Relaxed structures: Cc Cu2SiS3(010) on F-43m InP(110)

2 cells of Cu2SiS3(010) on 3 of InP(110), with [101] along [1-1-2]; the film is strained by +0.2% and −1.9% in the plane and +0.4% along its normal. The learned potential PET-MAD placed the film on the substrate, for up to three pairs of terminations. DFT then relaxed up to 6 Å on each side of the interface, with the rest of the substrate held and the rest of the film rigid, and the same atoms of each slab alone.

The interface (32 Cu, 33 In, 33 P, 48 S and 16 Si atoms), relaxed in r2SCAN+rVV10:
162
Lattice="4.162 5.886 0 -8.3241 5.886 0 0 0 57.6" pbc="T T F"
P -2.083 4.235 6.925
P 2.079 4.235 6.925
P -2.083 10.121 6.925
In -4.165 5.468 7.586
In -0.003 5.468 7.586
In -4.165 11.354 7.586
In -2.078 2.93 9.146
In -6.24 8.816 9.146
In -2.078 8.816 9.146
P 0.002 1.466 9.246
P -4.16 7.352 9.246
P 0.002 7.352 9.246
P -2.08 4.383 11.279
P 2.082 4.383 11.279
In -4.16 5.865 11.339
In 0.002 5.865 11.339
P -2.08 10.269 11.279
In -4.16 11.752 11.339
P 0 1.472 13.386
In -2.081 2.943 13.386
In 2.081 2.943 13.386
P -4.162 7.357 13.386
P 0 7.357 13.386
In -2.081 8.829 13.386
In 0 0 15.467
P -6.243 4.414 15.467
P -2.081 4.415 15.467
P 2.081 4.415 15.467
In -4.162 5.886 15.467
In 0 5.886 15.467
P 0 1.472 17.548
In -2.081 2.943 17.548
In 2.081 2.943 17.548
P -4.162 7.357 17.548
P 0 7.357 17.548
In -2.081 8.829 17.548
In 0 0 19.629
P -6.243 4.414 19.629
P -2.081 4.415 19.629
P 2.081 4.415 19.629
In -4.162 5.886 19.629
In 0 5.886 19.629
P 0 1.472 21.71
In -2.081 2.943 21.71
In 2.081 2.943 21.71
P -4.162 7.357 21.71
P 0 7.357 21.71
In -2.081 8.829 21.71
In -0.05 5.824 23.714
P 2.048 4.417 23.78
P -6.216 4.466 23.754
In -4.135 5.925 23.826
In -4.169 11.751 23.781
P -2.102 4.343 23.858
P -0.036 7.369 25.715
In 1.987 2.928 25.839
P -4.176 7.519 25.807
In -2.041 8.901 25.826
In -2.023 2.763 25.918
P 0.046 1.289 25.977
P -2.354 4.545 27.692
In -0.236 5.919 27.725
P -5.811 4.465 27.911
P 1.865 4.548 27.877
In -4.002 11.412 28.003
In -4.129 6.649 28.236
S -6.694 7.355 29.734
Si -0.762 9.361 29.747
S -2.721 3.974 29.765
Si 1.808 3.603 29.936
S -0.636 7.203 29.907
Cu -2.669 6.251 30.285
S -4.477 9.925 30.302
Cu -0.078 0.371 30.598
S 0.581 4.261 31.55
S -5.538 4.208 31.644
Cu -5.923 6.448 31.687
Cu -1.543 3.57 31.775
Cu 0.457 6.496 31.766
S -1.554 1.292 31.999
S -3.694 7.081 32.062
Cu -3.439 9.307 32.172
Cu -4.738 3.472 33.648
Cu 1.449 3.537 33.554
Si -0.476 0.685 33.702
Si -2.561 6.52 33.712
S -6.794 7.147 33.684
S -0.554 7.109 33.7
S -2.586 4.296 33.752
S -4.714 10.225 33.818
S -1.58 1.383 35.47
S -3.661 7.269 35.47
Si -1.516 3.599 35.573
S -5.756 4.174 35.564
S 0.487 4.174 35.564
Cu -5.789 6.431 35.614
Cu 0.454 6.431 35.614
Si -3.597 9.486 35.573
Cu -0.588 0.547 37.348
S -2.586 4.174 37.278
Cu -2.669 6.433 37.348
S -4.667 10.06 37.278
Cu -4.756 3.492 37.474
Cu 1.487 3.492 37.474
S -6.747 7.12 37.544
S -0.504 7.12 37.544
Cu -1.627 3.486 39.209
Si -5.676 6.543 39.248
Si 0.567 6.543 39.248
Cu -3.708 9.373 39.209
S -1.591 1.23 39.258
S -3.672 7.115 39.258
S -5.744 4.327 39.353
S 0.499 4.327 39.353
S -6.782 7.269 41.028
S -0.539 7.269 41.028
Si -4.638 3.599 41.131
Si 1.605 3.6 41.131
S -2.634 4.174 41.122
S -4.715 10.06 41.122
Cu -0.586 0.545 41.172
Cu -2.667 6.431 41.172
S -5.707 4.174 42.836
S 0.536 4.174 42.836
Cu -5.791 6.433 42.906
Cu 0.452 6.433 42.906
Cu -1.634 3.492 43.032
Cu -3.715 9.378 43.032
S -1.544 1.234 43.102
S -3.625 7.12 43.102
Si -0.473 0.657 44.806
Cu -4.749 3.487 44.767
Cu 1.494 3.486 44.767
Si -2.554 6.543 44.806
S -6.794 7.115 44.816
S -0.55 7.115 44.816
S -2.623 4.327 44.911
S -4.704 10.213 44.911
S -1.564 1.383 46.6
S -3.645 7.269 46.6
Si -1.534 3.605 46.701
S -5.763 4.172 46.671
S 0.48 4.172 46.671
Si -3.615 9.491 46.701
Cu -5.789 6.442 46.755
Cu 0.455 6.442 46.755
S -2.605 4.193 48.389
S -4.686 10.079 48.389
Cu -0.633 0.596 48.592
Cu -2.714 6.482 48.592
Cu -4.847 3.682 48.723
Cu 1.396 3.682 48.723
S -6.734 7.182 48.676
S -0.49 7.182 48.676
Cu -1.211 3.202 49.803
Si -5.364 6.116 49.839
Si 0.879 6.116 49.839
Cu -3.292 9.088 49.803
S -1.599 1.161 50.585
S -3.68 7.047 50.585
S -5.746 4.289 50.718
S 0.497 4.289 50.718

The strained slab of Cc Cu2SiS3(010) alone (32 Cu, 48 S and 16 Si atoms), relaxed in r2SCAN+rVV10:
96
Lattice="4.162 5.886 0 -8.3241 5.886 0 0 0 34.56" pbc="T T F"
S -0.546 7.213 6.749
S -6.774 7.226 6.755
S -2.63 4.087 6.886
S -4.704 9.993 6.878
Cu -0.175 0.266 7.64
Si -4.325 3.162 7.643
Si 1.928 3.179 7.64
Cu -2.267 6.135 7.64
Cu -5.871 6.613 8.741
Cu 0.374 6.632 8.734
S -5.709 4.249 8.785
S 0.544 4.261 8.785
Cu -1.643 3.528 8.874
Cu -3.741 9.403 8.866
S -1.557 1.244 9.083
S -3.642 7.122 9.083
Cu -4.763 3.498 10.708
Cu 1.479 3.498 10.708
Si -0.492 0.662 10.785
Si -2.573 6.547 10.785
S -6.802 7.115 10.797
S -0.558 7.114 10.797
S -2.61 4.32 10.869
S -4.691 10.206 10.869
S -1.584 1.381 12.562
S -3.665 7.267 12.562
Si -1.521 3.597 12.665
S -5.76 4.171 12.657
S 0.483 4.171 12.657
Cu -5.793 6.428 12.706
Cu 0.45 6.428 12.706
Si -3.602 9.483 12.665
Cu -0.593 0.544 14.441
S -2.59 4.172 14.371
Cu -2.674 6.43 14.441
S -4.671 10.058 14.371
Cu -4.76 3.489 14.566
Cu 1.483 3.489 14.566
S -6.751 7.117 14.637
S -0.508 7.117 14.637
Cu -1.632 3.484 16.301
Si -5.68 6.541 16.341
Si 0.563 6.541 16.341
Cu -3.713 9.37 16.301
S -1.595 1.227 16.351
S -5.749 4.325 16.446
S 0.495 4.325 16.446
S -3.677 7.113 16.351
S -6.787 7.267 18.12
S -0.544 7.267 18.12
Si -4.642 3.597 18.223
Si 1.601 3.597 18.223
S -2.639 4.171 18.215
S -4.72 10.057 18.215
Cu -0.591 0.542 18.264
Cu -2.672 6.428 18.264
S -5.712 4.172 19.929
S 0.531 4.172 19.929
Cu -5.796 6.43 19.998
Cu 0.447 6.43 19.998
Cu -1.639 3.489 20.124
Cu -3.72 9.375 20.124
S -1.549 1.231 20.195
S -3.63 7.117 20.195
Si -0.478 0.655 21.898
Cu -4.753 3.484 21.859
Cu 1.49 3.484 21.859
Si -2.559 6.541 21.898
S -6.798 7.113 21.909
S -0.555 7.113 21.909
S -2.627 4.325 22.004
S -4.708 10.211 22.004
S -1.569 1.381 23.692
S -3.65 7.267 23.692
Si -1.538 3.603 23.793
S -5.767 4.17 23.764
S 0.476 4.17 23.764
Cu -5.793 6.44 23.847
Cu 0.45 6.44 23.847
Si -3.619 9.489 23.793
S -2.609 4.191 25.482
S -4.69 10.077 25.482
Cu -0.637 0.594 25.684
Cu -2.718 6.48 25.684
Cu -4.852 3.679 25.816
Cu 1.391 3.679 25.816
S -6.738 7.179 25.769
S -0.495 7.179 25.769
Cu -1.215 3.2 26.895
Si -5.368 6.114 26.931
Si 0.875 6.114 26.931
Cu -3.296 9.085 26.895
S -1.604 1.159 27.677
S -3.685 7.045 27.677
S -5.751 4.287 27.811
S 0.492 4.287 27.811
